Relaxed structures from a DFT study of these cases:
- the reaction O-H* + Ru(PhEt)(Et-chd) → O-Ru(PhEt)(Et-chd·H)* (Ru(PhEt)(Et-chd) = (1-ethyl-1,4-cyclohexadiene)(ethylbenzene)ruthenium) at a full inhibitor layer of (dimethylamino)trimethylsilane (bound by SiMe3(NMe2) + H* → SiC3H9* + C2H7N; 0.7 per nm²) on methylated amorphous SiO2 (a model of SiOCH), with 2.8 Si-CH3 and 1.4 OH per nm²
- the reaction Ru(PhEt)(Et-chd) → Ru(PhEt)* + Et-chd (Ru(PhEt)(Et-chd) = (1-ethyl-1,4-cyclohexadiene)(ethylbenzene)ruthenium) at a full inhibitor layer of (dimethylamino)trimethylsilane (bound by SiMe3(NMe2) + H* → SiC3H9* + C2H7N; 0.7 per nm²) on methylated amorphous SiO2 (a model of SiOCH), with 2.8 Si-CH3 and 1.4 OH per nm²
- (1-ethyl-1,4-cyclohexadiene)(ethylbenzene)ruthenium adsorbed on a full inhibitor layer of (dimethylamino)trimethylsilane (bound by SiMe3(NMe2) + H* → SiC3H9* + C2H7N; 0.7 per nm²) on methylated amorphous SiO2 (a model of SiOCH), with 2.8 Si-CH3 and 1.4 OH per nm²

They can include metastable forms and reference structures, such as a clean host or a free molecule. Learned potentials proposed many of the starting structures, and made any amorphous part.

A slab (C23H50O56RuSi30), relaxed in r2SCAN+rVV10 with the first 34 atoms held:
160
Lattice="12.0481 0 0 -0.1842 12.0409 0 0 0 30" pbc="T T F"
H 6.495 8.504 6
H 1.397 2.37 6.221
H 5.891 4.253 6.189
H 11.44 11.547 6.236
O 0.269 11.591 6.618
O 0.771 2.226 6.933
O 8.161 3.645 7.092
H 10.633 4.226 7.212
Si 6.606 3.958 7.436
Si 6.571 8.685 7.449
Si 0.771 0.764 7.654
O 7.192 10.182 7.744
H 2.94 4.14 7.884
Si 9.444 3.98 8.027
O 5.941 2.668 8.148
O 7.549 7.546 8.092
O 5.076 8.57 8.086
O 2.237 0.405 8.21
O 6.488 5.182 8.481
O 9.145 0.083 8.704
O 11.695 0.874 8.784
O 9.067 5.368 8.81
O 3.884 10.753 8.875
O 9.703 2.679 8.951
Si 7.654 6.183 8.968
Si 7.948 10.878 9.001
Si 3.326 0.06 9.346
Si 10.2 1.178 9.301
Si 4.285 9.267 9.312
O 8.806 9.659 9.647
O 2.968 8.441 9.835
O 6.863 11.426 10.101
O 5.329 9.28 10.562
O 2.308 11.819 10.685
Si 3.02 4.299 9.33
O 3.026 5.894 9.462
O 4.474 1.163 9.663
Si 5.37 2.513 9.671
O 4.385 3.742 9.991
O 1.804 3.608 10.154
O 7.299 6.469 10.512
Si 2.853 7.021 10.575
O 6.54 2.627 10.81
O 10.327 1.086 10.904
Si 9.198 9.48 11.214
O 1.408 6.783 11.274
O 11.731 3.254 11.548
O 10.674 10.033 11.48
O 4.134 7.033 11.584
Si 1.302 3.317 11.669
O 9.017 7.965 11.718
Si 7.09 11.468 11.716
Si 10.471 2.326 11.936
O 9.046 3.152 11.875
Si 7.671 7.089 11.95
Si 4.971 8.4 11.917
Si 7.582 2.412 12.039
Si 2.001 0.298 12.127
O 7.936 0.846 12.06
O 8.168 10.346 12.098
O 1.976 1.932 12.213
O 0.307 11.848 12.327
O 6.409 7.967 12.518
O 1.686 4.575 12.65
Si 1.152 6.122 12.739
O 5.861 11.275 12.749
Si 11.426 10.62 12.781
O 3.98 9.25 12.868
O 7.988 5.948 13.021
O 11.693 6.134 13.338
O 0.286 9.378 13.274
O 2.726 11.612 13.257
O 10.767 1.816 13.427
O 7.074 2.758 13.54
H 9.231 3.897 13.744
O 1.924 7.181 13.722
O 10.398 11.244 13.883
Si 3.354 10.28 13.95
Si 1.127 8.487 14.331
Si 5.96 11.258 14.415
Si 10.322 0.7 14.518
O 9.182 4.293 14.623
Si 8.495 5.778 14.562
H 7.032 9.115 14.735
H 8.263 10.372 14.737
O 8.768 1.004 14.828
O 6.217 0.737 14.939
Si 7.379 1.868 14.913
Si 11.279 6.497 14.911
O 9.695 6.84 14.906
O 2.269 9.491 14.878
O 4.52 10.724 14.951
C 7.255 10.131 15.064
H 2.179 1.144 15.16
O 0.048 7.865 15.36
H 1.566 2.756 15.539
H 6.232 5.486 15.472
H 11.54 4.168 15.626
C 7.119 6.064 15.734
H 2.941 6.446 15.741
H 6.841 7.12 15.712
O 11.175 0.85 15.851
C 1.827 1.787 15.97
C 11.762 5.143 16.058
H 7.224 10.154 16.157
H 0.773 5.202 16.323
C 7.245 2.785 16.495
H 6.349 3.408 16.525
H 2.674 1.934 16.647
C 3.599 6.362 16.596
H 8.114 3.404 16.701
H 3.984 8.48 16.651
H 1.084 10.732 16.718
H 3.297 4.223 16.844
H 7.393 5.824 16.762
Si 0.403 1.013 16.887
H 11.197 5.234 16.989
C 4.208 7.526 17.113
C 3.78 5.112 17.226
H 7.152 2.036 17.285
C 0.7 11.373 17.514
H 4.892 10.266 17.573
H 0.571 7.301 17.807
H 11.457 3.026 17.922
H -0.14 10.858 17.986
C 5.084 7.47 18.242
H 6.787 8.739 18.179
C 11.877 2.09 18.291
C 4.657 5.042 18.345
H 1.492 11.468 18.263
C 5.094 9.999 18.612
C 5.839 8.676 18.732
H 4.806 4.095 18.85
C 5.324 6.195 18.811
Ru 3.103 6.578 18.8
C 1.02 7.133 18.779
H 11.109 1.586 18.882
H 1.895 9.116 18.907
H 0.656 2.339 18.962
H 0.153 5.181 19.078
H 4.138 9.945 19.136
H 5.682 10.807 19.051
C 1.77 8.16 19.402
C 0.542 6.009 19.672
H 5.975 6.118 19.676
H 6.114 8.502 19.777
C 1.868 5.619 20.292
H 11.806 6.296 20.396
H 2.077 4.575 20.498
C 2.625 6.641 20.922
C 2.012 8.028 20.886
H 4.639 4.655 21.126
H 2.747 8.765 21.224
H 1.115 8.144 21.522
H 4.479 7.103 21.86
C 3.658 6.388 21.989
C 4.209 4.973 22.077
H 3.429 4.258 22.341
H 4.988 4.908 22.838
H 3.198 6.649 22.955

A slab (C23H50O56RuSi30), relaxed in r2SCAN+rVV10 with the first 34 atoms held:
160
Lattice="12.0481 0 0 -0.1842 12.0409 0 0 0 30" pbc="T T F"
H 6.495 8.504 6
H 1.397 2.37 6.221
H 5.891 4.253 6.189
H 11.44 11.547 6.236
O 0.269 11.591 6.618
O 0.771 2.226 6.933
O 8.161 3.645 7.092
H 10.633 4.226 7.212
Si 6.606 3.958 7.436
Si 6.571 8.685 7.449
Si 0.771 0.764 7.654
O 7.192 10.182 7.744
H 2.94 4.14 7.884
Si 9.444 3.98 8.027
O 5.941 2.668 8.148
O 7.549 7.546 8.092
O 5.076 8.57 8.086
O 2.237 0.405 8.21
O 6.488 5.182 8.481
O 9.145 0.083 8.704
O 11.695 0.874 8.784
O 9.067 5.368 8.81
O 3.884 10.753 8.875
O 9.703 2.679 8.951
Si 7.654 6.183 8.968
Si 7.948 10.878 9.001
Si 3.326 0.06 9.346
Si 10.2 1.178 9.301
Si 4.285 9.267 9.312
O 8.806 9.659 9.647
O 2.968 8.441 9.835
O 6.863 11.426 10.101
O 5.329 9.28 10.562
O 2.308 11.819 10.685
Si 3.017 4.299 9.331
O 3.012 5.893 9.472
O 4.473 1.164 9.662
Si 5.369 2.514 9.672
O 4.386 3.746 9.99
O 1.803 3.601 10.152
O 7.3 6.467 10.513
Si 2.849 7.025 10.583
O 6.532 2.624 10.82
O 10.327 1.086 10.902
Si 9.202 9.479 11.211
O 1.409 6.795 11.297
O 11.726 3.262 11.538
O 10.682 10.025 11.467
O 4.134 7.035 11.587
Si 1.297 3.317 11.666
O 9.021 7.965 11.716
Si 7.094 11.465 11.717
Si 10.468 2.331 11.925
O 9.041 3.154 11.869
Si 7.675 7.09 11.948
Si 4.971 8.402 11.918
Si 7.582 2.405 12.043
Si 2.004 0.299 12.13
O 7.944 0.842 12.056
O 8.174 10.345 12.097
O 1.969 1.932 12.213
O 0.313 11.839 12.321
O 6.41 7.964 12.517
O 1.683 4.574 12.648
Si 1.155 6.119 12.757
Si 11.441 10.603 12.767
O 5.871 11.276 12.758
O 3.982 9.253 12.869
O 8.002 5.953 13.019
O 0.301 9.357 13.251
O 2.733 11.621 13.26
O 10.766 1.811 13.409
O 11.693 6.132 13.355
O 7.09 2.736 13.554
H 9.224 3.889 13.721
O 1.932 7.162 13.754
O 10.413 11.222 13.874
Si 3.357 10.287 13.952
Si 1.133 8.481 14.33
Si 5.97 11.242 14.426
Si 10.349 0.686 14.493
O 9.193 4.282 14.604
Si 8.501 5.764 14.56
H 7.058 9.096 14.652
O 8.798 0.974 14.836
H 8.272 10.363 14.773
Si 7.412 1.844 14.924
Si 11.288 6.496 14.932
O 9.696 6.815 14.947
O 2.263 9.501 14.873
O 6.248 0.716 14.967
O 4.524 10.723 14.955
C 7.257 10.092 15.052
H 6.234 5.413 15.41
O 0.038 7.882 15.358
C 7.09 6.023 15.702
H 6.786 7.071 15.667
O 11.276 0.876 15.778
H 11.369 4.205 15.828
H 0.872 5.049 16.002
C 11.834 5.159 16.071
H 7.187 10.04 16.142
H 3.348 4.698 16.213
C 7.325 2.76 16.51
H 6.423 3.368 16.582
H 2.774 6.813 16.64
H 1.678 11.494 16.603
H 8.195 3.389 16.678
H 7.352 5.792 16.735
H 11.038 9.935 16.738
H 1.933 1.145 17.097
H 3.992 3.316 17.087
H 11.602 5.422 17.106
C 3.728 4.37 17.184
C 1.482 0.177 17.329
Si 11.674 0.282 17.272
H 7.278 2.007 17.301
H 2.205 9.14 17.25
H 4.635 4.941 17.398
H 9.601 10.733 17.383
H 5.563 8.303 17.514
C 10.688 10.656 17.481
C 2.407 7.02 17.639
H 4.312 10.439 17.706
H 1.786 4.025 18.049
C 2.082 8.357 17.986
H 6.683 11.188 18.134
H 5.725 0.496 18.204
C 2.71 4.563 18.299
H 1.656 11.914 18.315
H 9.946 1.597 18.449
H 11.468 2.487 18.37
C 11.032 1.497 18.527
H 10.896 10.233 18.467
C 2.361 5.995 18.605
C 5.518 8.218 18.598
H 6.441 6.273 18.665
C 4.668 10.617 18.726
C 5.839 11.604 18.689
H 3.084 4.103 19.219
C 6.301 7.138 19.314
C 1.569 8.675 19.275
H 3.839 11.074 19.278
Ru 3.6 7.698 19.434
C 5.041 9.311 19.368
H 11.265 1.186 19.547
H 1.28 9.691 19.513
H 7.299 7.449 19.673
H 6.19 11.841 19.696
C 1.927 6.35 19.924
C 1.477 7.657 20.237
C 5.302 6.811 20.403
H 1.92 5.587 20.694
H 5.197 5.791 20.759
C 5.378 9.269 20.849
H 6.447 9.412 21.086
H 1.133 7.88 21.239
C 4.831 7.898 21.183
H 4.818 10.044 21.377
H 4.357 7.722 22.144

A slab (C23H50O56RuSi30), relaxed in r2SCAN+rVV10 with the first 34 atoms held:
160
Lattice="12.0481 0 0 -0.1842 12.0409 0 0 0 30" pbc="T T F"
H 6.495 8.504 6
H 1.397 2.37 6.221
H 5.891 4.253 6.189
H 11.44 11.547 6.236
O 0.269 11.591 6.618
O 0.771 2.226 6.933
O 8.161 3.645 7.092
H 10.633 4.226 7.212
Si 6.606 3.958 7.436
Si 6.571 8.685 7.449
Si 0.771 0.764 7.654
O 7.192 10.182 7.744
H 2.94 4.14 7.884
Si 9.444 3.98 8.027
O 5.941 2.668 8.148
O 7.549 7.546 8.092
O 5.076 8.57 8.086
O 2.237 0.405 8.21
O 6.488 5.182 8.481
O 9.145 0.083 8.704
O 11.695 0.874 8.784
O 9.067 5.368 8.81
O 3.884 10.753 8.875
O 9.703 2.679 8.951
Si 7.654 6.183 8.968
Si 7.948 10.878 9.001
Si 3.326 0.06 9.346
Si 10.2 1.178 9.301
Si 4.285 9.267 9.312
O 8.806 9.659 9.647
O 2.968 8.441 9.835
O 6.863 11.426 10.101
O 5.329 9.28 10.562
O 2.308 11.819 10.685
Si 3.017 4.301 9.331
O 3.013 5.895 9.474
O 4.473 1.164 9.662
Si 5.368 2.514 9.672
O 4.385 3.746 9.989
O 1.802 3.605 10.152
O 7.301 6.467 10.513
Si 2.847 7.026 10.585
O 6.532 2.625 10.821
O 10.327 1.086 10.902
Si 9.203 9.479 11.211
O 1.407 6.795 11.298
O 11.726 3.264 11.538
O 10.683 10.026 11.462
O 4.131 7.037 11.59
Si 1.296 3.321 11.667
O 9.02 7.966 11.718
Si 7.096 11.467 11.716
Si 10.469 2.332 11.924
O 9.042 3.156 11.868
Si 7.675 7.09 11.949
Si 4.97 8.403 11.919
Si 7.584 2.407 12.042
Si 2.004 0.304 12.127
O 7.945 0.844 12.055
O 8.176 10.347 12.097
O 1.969 1.936 12.211
O 0.312 11.843 12.318
O 6.41 7.963 12.518
O 1.681 4.577 12.649
Si 1.152 6.123 12.761
Si 11.444 10.604 12.762
O 5.872 11.279 12.756
O 3.984 9.256 12.873
O 8.006 5.954 13.021
O 0.307 9.361 13.243
O 2.734 11.629 13.258
O 10.765 1.811 13.408
O 11.692 6.133 13.365
O 7.096 2.737 13.556
H 9.234 3.888 13.728
O 1.928 7.171 13.751
O 10.415 11.22 13.868
Si 3.354 10.295 13.95
Si 1.132 8.487 14.331
Si 5.97 11.245 14.423
Si 10.354 0.682 14.49
O 9.195 4.281 14.61
Si 8.501 5.761 14.563
H 7.04 9.093 14.686
H 8.269 10.351 14.741
O 8.803 0.967 14.837
Si 7.42 1.842 14.923
Si 11.286 6.503 14.941
O 2.26 9.512 14.872
O 6.251 0.719 14.965
O 9.691 6.815 14.955
O 4.523 10.73 14.951
C 7.258 10.098 15.052
H 6.224 5.404 15.354
O 0.025 7.9 15.354
H 6.762 7.058 15.642
C 7.069 6.011 15.684
O 11.287 0.868 15.772
H 11.436 4.208 15.811
H 0.879 5.136 16.106
C 11.834 5.182 16.095
H 3.711 7.514 16.106
H 7.215 10.082 16.144
C 7.34 2.76 16.508
H 6.48 3.426 16.555
H 1.619 11.356 16.63
H 8.243 3.334 16.699
H 4.07 5.113 16.679
H 7.288 5.771 16.724
H 10.917 9.96 16.794
C 3.181 7.081 16.945
H 1.981 1.011 17.075
H 11.515 5.412 17.114
H 4.164 2.911 17.208
C 1.468 0.081 17.334
Si 11.669 0.29 17.275
H 7.219 2.017 17.301
C 3.399 5.71 17.283
H 2.091 8.902 17.385
H 4.975 9.634 17.355
H 9.523 10.835 17.435
C 10.606 10.709 17.527
C 2.253 7.87 17.668
H 6.365 7.642 17.9
H 5.93 11.849 17.935
H 11.543 2.541 18.286
C 4.16 3.013 18.295
H 1.618 11.824 18.332
H 2.016 3.157 18.433
C 2.743 5.145 18.395
C 4.967 9.955 18.401
C 11.094 1.568 18.501
H 10.009 1.688 18.456
H 10.803 10.301 18.522
H 7.049 10.582 18.473
H 5.047 3.578 18.588
H 3.987 10.413 18.574
C 6.055 11.01 18.625
H 4.239 2.008 18.711
C 2.899 3.702 18.794
C 1.644 7.339 18.816
C 5.92 7.646 18.89
Ru 3.857 7.046 19.036
C 1.926 5.993 19.193
C 5.14 8.76 19.296
H 0.973 7.943 19.414
H 11.357 1.295 19.526
H 6.843 5.802 19.512
H 6.021 11.403 19.644
H 2.853 3.646 19.885
C 6.433 6.709 19.963
H 1.484 5.59 20.097
H 7.212 7.135 20.62
C 5.117 6.407 20.65
C 4.916 8.896 20.791
H 4.165 9.667 20.986
H 4.932 5.422 21.068
C 4.349 7.522 21.072
H 5.817 9.157 21.373
H 3.562 7.4 21.809

A slab (C7H28O56Si30), relaxed in r2SCAN+rVV10 with the first 34 atoms held:
121
Lattice="12.0481 0 0 -0.1842 12.0409 0 0 0 27.5" pbc="T T F"
H 6.495 8.504 6
H 1.397 2.37 6.221
H 5.891 4.253 6.189
H 11.44 11.547 6.235
O 0.269 11.591 6.618
O 0.771 2.226 6.933
O 8.161 3.645 7.092
H 10.633 4.226 7.212
Si 6.606 3.958 7.436
Si 6.571 8.685 7.449
Si 0.771 0.764 7.654
O 7.192 10.182 7.743
H 2.94 4.14 7.884
Si 9.444 3.98 8.027
O 5.941 2.668 8.148
O 7.549 7.546 8.092
O 5.076 8.57 8.086
O 2.237 0.405 8.21
O 6.488 5.182 8.481
O 9.145 0.083 8.704
O 11.695 0.874 8.784
O 9.067 5.368 8.81
O 3.884 10.753 8.875
O 9.703 2.679 8.951
Si 7.654 6.183 8.968
Si 7.948 10.878 9
Si 3.326 0.06 9.347
Si 10.2 1.178 9.301
Si 4.285 9.267 9.312
O 8.806 9.659 9.647
O 2.968 8.441 9.835
O 6.863 11.426 10.101
O 5.329 9.28 10.562
O 2.308 11.819 10.685
Si 3.015 4.298 9.331
O 3.008 5.893 9.472
O 4.472 1.164 9.662
Si 5.367 2.515 9.67
O 4.385 3.747 9.989
O 1.804 3.595 10.15
O 7.305 6.461 10.517
Si 2.847 7.025 10.582
O 6.533 2.626 10.814
O 10.324 1.087 10.902
Si 9.203 9.48 11.212
O 1.405 6.795 11.293
O 11.726 3.263 11.535
O 10.684 10.02 11.476
O 4.133 7.034 11.584
Si 1.297 3.315 11.665
O 9.018 7.966 11.718
Si 7.095 11.467 11.714
Si 10.466 2.336 11.922
O 9.039 3.159 11.863
Si 4.968 8.402 11.918
Si 7.581 2.411 12.037
Si 7.673 7.091 11.952
Si 2.003 0.294 12.132
O 7.937 0.846 12.061
O 8.178 10.351 12.096
O 1.962 1.928 12.214
O 0.313 11.829 12.328
O 6.408 7.965 12.517
O 1.684 4.575 12.642
O 5.866 11.27 12.745
Si 1.158 6.121 12.755
Si 11.434 10.602 12.781
O 3.978 9.25 12.869
O 8.001 5.967 13.039
O 0.275 9.353 13.292
O 2.731 11.616 13.262
O 10.758 1.82 13.409
O 11.699 6.127 13.363
O 7.087 2.754 13.545
H 9.212 3.891 13.747
O 1.933 7.168 13.746
O 10.398 11.235 13.874
Si 3.354 10.282 13.957
Si 1.137 8.476 14.349
Si 5.964 11.247 14.41
Si 10.337 0.698 14.493
O 9.175 4.286 14.628
Si 8.503 5.777 14.579
H 7.061 9.111 14.681
H 8.275 10.382 14.745
O 8.787 0.995 14.841
O 6.235 0.726 14.936
Si 7.395 1.855 14.912
Si 11.302 6.48 14.942
O 2.266 9.498 14.883
O 4.528 10.72 14.949
O 9.712 6.813 14.961
C 7.265 10.119 15.048
H 6.236 5.462 15.439
O 0.064 7.853 15.39
C 7.103 6.054 15.734
H 6.816 7.107 15.705
O 11.262 0.886 15.78
H 11.424 4.164 15.772
H 0.873 5.063 16.086
C 11.831 5.128 16.074
H 7.213 10.102 16.14
C 7.272 2.762 16.502
H 6.388 3.398 16.543
H 1.585 11.363 16.637
H 8.154 3.361 16.712
H 7.363 5.809 16.764
H 10.875 9.972 16.774
H 1.934 1.023 17.085
H 11.503 5.34 17.094
C 1.432 0.087 17.341
Si 11.637 0.294 17.28
H 7.167 2.004 17.283
H 9.486 10.842 17.432
C 10.569 10.713 17.517
H 11.522 2.53 18.315
H 1.583 11.829 18.336
C 11.057 1.561 18.515
H 9.974 1.694 18.461
H 10.774 10.293 18.505
H 11.309 1.273 19.538

A slab (C7H28O56Si30), relaxed in r2SCAN+rVV10 with the first 34 atoms held:
121
Lattice="12.0481 0 0 -0.1842 12.0409 0 0 0 27.5" pbc="T T F"
H 6.495 8.504 6
H 1.397 2.37 6.221
H 5.891 4.253 6.189
H 11.44 11.547 6.235
O 0.269 11.591 6.618
O 0.771 2.226 6.933
O 8.161 3.645 7.092
H 10.633 4.226 7.212
Si 6.606 3.958 7.436
Si 6.571 8.685 7.449
Si 0.771 0.764 7.654
O 7.192 10.182 7.743
H 2.94 4.14 7.884
Si 9.444 3.98 8.027
O 5.941 2.668 8.148
O 7.549 7.546 8.092
O 5.076 8.57 8.086
O 2.237 0.405 8.21
O 6.488 5.182 8.481
O 9.145 0.083 8.704
O 11.695 0.874 8.784
O 9.067 5.368 8.81
O 3.884 10.753 8.875
O 9.703 2.679 8.951
Si 7.654 6.183 8.968
Si 7.948 10.878 9
Si 3.326 0.06 9.347
Si 10.2 1.178 9.301
Si 4.285 9.267 9.312
O 8.806 9.659 9.647
O 2.968 8.441 9.835
O 6.863 11.426 10.101
O 5.329 9.28 10.562
O 2.308 11.819 10.685
Si 3.018 4.298 9.33
O 3.014 5.893 9.468
O 4.473 1.164 9.662
Si 5.367 2.513 9.67
O 4.386 3.745 9.99
O 1.805 3.599 10.15
O 7.306 6.461 10.517
Si 2.848 7.024 10.58
O 6.534 2.621 10.814
O 10.326 1.09 10.903
Si 9.202 9.48 11.212
O 1.406 6.793 11.288
O 11.726 3.268 11.534
O 10.682 10.025 11.475
O 4.132 7.034 11.585
Si 1.297 3.317 11.664
O 9.02 7.966 11.718
Si 7.095 11.467 11.715
Si 10.466 2.34 11.922
O 9.038 3.159 11.864
Si 4.968 8.401 11.918
Si 7.581 2.409 12.038
Si 7.675 7.091 11.952
Si 2.004 0.295 12.132
O 7.94 0.844 12.065
O 8.174 10.347 12.096
O 1.961 1.929 12.212
O 0.316 11.828 12.335
O 6.408 7.963 12.516
O 1.687 4.575 12.643
O 5.865 11.271 12.744
Si 1.158 6.122 12.752
Si 11.428 10.605 12.783
O 3.978 9.251 12.868
O 8.006 5.968 13.04
O 0.259 9.353 13.301
O 2.737 11.62 13.26
O 10.761 1.828 13.41
O 11.7 6.126 13.362
O 7.083 2.751 13.544
O 1.932 7.175 13.736
H 9.206 3.888 13.758
O 10.389 11.243 13.869
Si 3.355 10.284 13.955
Si 1.134 8.477 14.348
Si 5.966 11.244 14.41
Si 10.338 0.706 14.494
O 9.161 4.283 14.639
Si 8.502 5.779 14.581
H 7.09 9.116 14.635
H 8.278 10.404 14.77
O 6.241 0.72 14.941
O 8.792 1.012 14.853
Si 7.392 1.86 14.915
Si 11.306 6.474 14.943
O 2.262 9.503 14.879
O 4.529 10.718 14.95
O 9.717 6.809 14.964
C 7.267 10.113 15.041
H 6.225 5.501 15.434
O 0.07 7.845 15.393
C 7.103 6.075 15.732
H 6.836 7.134 15.705
O 11.272 0.881 15.778
H 11.43 4.155 15.753
H 0.879 5.053 16.075
C 11.836 5.117 16.065
H 7.189 10.058 16.129
C 7.241 2.776 16.497
H 6.358 3.414 16.507
H 10.934 9.931 16.647
H 8.118 3.376 16.721
H 1.611 11.423 16.707
H 7.354 5.824 16.763
H 11.51 5.317 17.088
H 1.876 1.066 17.235
Si 11.596 0.247 17.275
H 7.112 2.029 17.285
H 9.495 10.723 17.294
C 1.393 0.104 17.423
C 10.578 10.628 17.41
H 9.823 1.546 18.402
H 11.351 2.43 18.41
H 10.766 10.172 18.385
H 1.501 11.814 18.423
C 10.904 1.44 18.526
H 11.092 1.104 19.549

A slab (C23H50O56RuSi30), relaxed in r2SCAN+rVV10 with the first 34 atoms held:
160
Lattice="12.0481 0 0 -0.1842 12.0409 0 0 0 30" pbc="T T F"
H 6.495 8.504 6
H 1.397 2.37 6.221
H 5.891 4.253 6.189
H 11.44 11.547 6.235
O 0.269 11.591 6.618
O 0.771 2.226 6.933
O 8.161 3.645 7.092
H 10.633 4.226 7.212
Si 6.606 3.958 7.436
Si 6.571 8.685 7.449
Si 0.771 0.764 7.654
O 7.192 10.182 7.744
H 2.94 4.14 7.884
Si 9.444 3.98 8.027
O 5.941 2.668 8.148
O 7.549 7.546 8.092
O 5.076 8.57 8.086
O 2.237 0.405 8.21
O 6.488 5.182 8.481
O 9.145 0.083 8.704
O 11.695 0.874 8.784
O 9.067 5.368 8.81
O 3.884 10.753 8.875
O 9.703 2.679 8.951
Si 7.654 6.183 8.968
Si 7.948 10.878 9.001
Si 3.326 0.06 9.346
Si 10.2 1.178 9.301
Si 4.285 9.267 9.312
O 8.806 9.659 9.647
O 2.968 8.441 9.835
O 6.863 11.426 10.101
O 5.329 9.28 10.562
O 2.308 11.819 10.685
Si 3.026 4.286 9.319
O 3.081 5.883 9.443
O 4.48 1.155 9.665
Si 5.368 2.511 9.664
O 4.376 3.728 10
O 1.8 3.567 10.105
Si 2.867 7.011 10.544
O 7.326 6.381 10.55
O 6.544 2.662 10.777
O 10.363 1.101 10.901
O 1.395 6.745 11.172
Si 9.168 9.467 11.214
O 10.653 9.985 11.501
Si 1.325 3.291 11.631
O 11.757 3.273 11.565
O 4.11 7.052 11.6
O 9.072 3.2 11.743
O 8.999 7.942 11.659
Si 7.095 11.506 11.729
Si 10.468 2.368 11.913
Si 4.984 8.402 11.921
O 7.957 0.893 11.979
Si 7.632 2.469 11.961
Si 7.699 7.029 11.989
Si 1.947 0.269 12.11
O 8.143 10.348 12.104
O 1.949 1.898 12.205
O 0.265 11.79 12.295
O 6.409 7.922 12.507
O 1.804 4.552 12.562
Si 1.191 6.068 12.63
Si 11.401 10.57 12.799
O 5.902 11.382 12.832
O 4.054 9.285 12.914
O 8.077 6.041 13.2
O 11.741 5.982 13.226
O 2.627 11.561 13.248
O 10.706 1.832 13.414
O 0.195 9.317 13.375
O 7.15 2.837 13.465
O 1.925 7.156 13.6
H 5.452 5.863 13.86
O 10.397 11.221 13.899
Si 3.293 10.272 13.961
H 9.974 8.308 14.064
H 8.336 8.917 14.114
Si 1.091 8.364 14.329
Si 10.241 0.68 14.448
Si 5.828 11.468 14.497
O 8.647 0.844 14.636
C 9.041 8.277 14.629
Si 7.431 1.929 14.811
C 4.876 5.813 14.775
Si 8.533 6.498 14.755
H 4.299 7.889 14.755
Si 11.534 6.046 14.875
O 2.246 9.388 14.858
O 6.101 0.989 14.958
H 5.315 3.716 15.03
O 4.371 10.906 14.962
O 9.978 5.782 15.145
C 4.275 6.958 15.289
O 0.082 7.556 15.327
H 8.022 10.574 15.277
H 0.099 3.752 15.426
H 6.709 9.385 15.412
C 4.828 4.575 15.468
H 1.527 4.801 15.487
C 6.97 10.441 15.488
H 3.625 1.954 15.576
H 9.244 8.703 15.613
C 0.464 4.739 15.725
O 11.007 0.928 15.835
O 7.498 6.037 15.836
H 8.846 3.34 16.137
C 7.837 2.94 16.272
H 2.189 2.53 16.43
H 7.188 3.796 16.432
H 6.784 10.753 16.522
C 3.198 2.136 16.563
C 3.715 6.871 16.586
H -0.025 10.175 16.637
C 4.167 4.447 16.706
H 1.244 11.403 16.688
H 0.355 4.824 16.809
Ru 5.725 6.128 16.88
H 3.293 7.759 17.036
H 3.131 1.174 17.075
H 7.842 2.308 17.164
C 0.354 11.033 17.202
Si 11.267 0.295 17.34
C 3.617 5.62 17.274
H 5.08 2.681 17.448
C 4.074 3.103 17.365
H 9.221 10.695 17.373
H 8.874 7.445 17.531
H 6.716 8.663 17.563
H 8.717 5.156 17.738
H 8.863 0.22 17.985
C 6.79 7.678 18.013
C 9.513 11.556 17.979
H 0.647 2.18 18.076
H 3.136 5.572 18.244
H 0.661 10.664 18.184
C 8.18 7.175 18.326
C 11.774 1.714 18.431
H 10.996 2.482 18.449
H 3.689 3.221 18.382
H 4.476 8.955 18.409
C 6.715 5.204 18.544
C 8.162 5.644 18.536
H 6.573 4.123 18.585
C 5.701 7.243 18.792
H 9.656 11.201 19.004
H 8.525 7.69 19.233
C 4.605 8.192 19.183
H 3.647 7.672 19.299
H 11.94 1.382 19.459
H 8.636 5.379 19.492
C 5.96 5.994 19.604
H 5.014 5.521 19.884
H 5.907 9.412 20.421
H 6.531 6.172 20.533
C 4.96 8.874 20.508
H 4.187 9.588 20.795
H 5.062 8.145 21.314
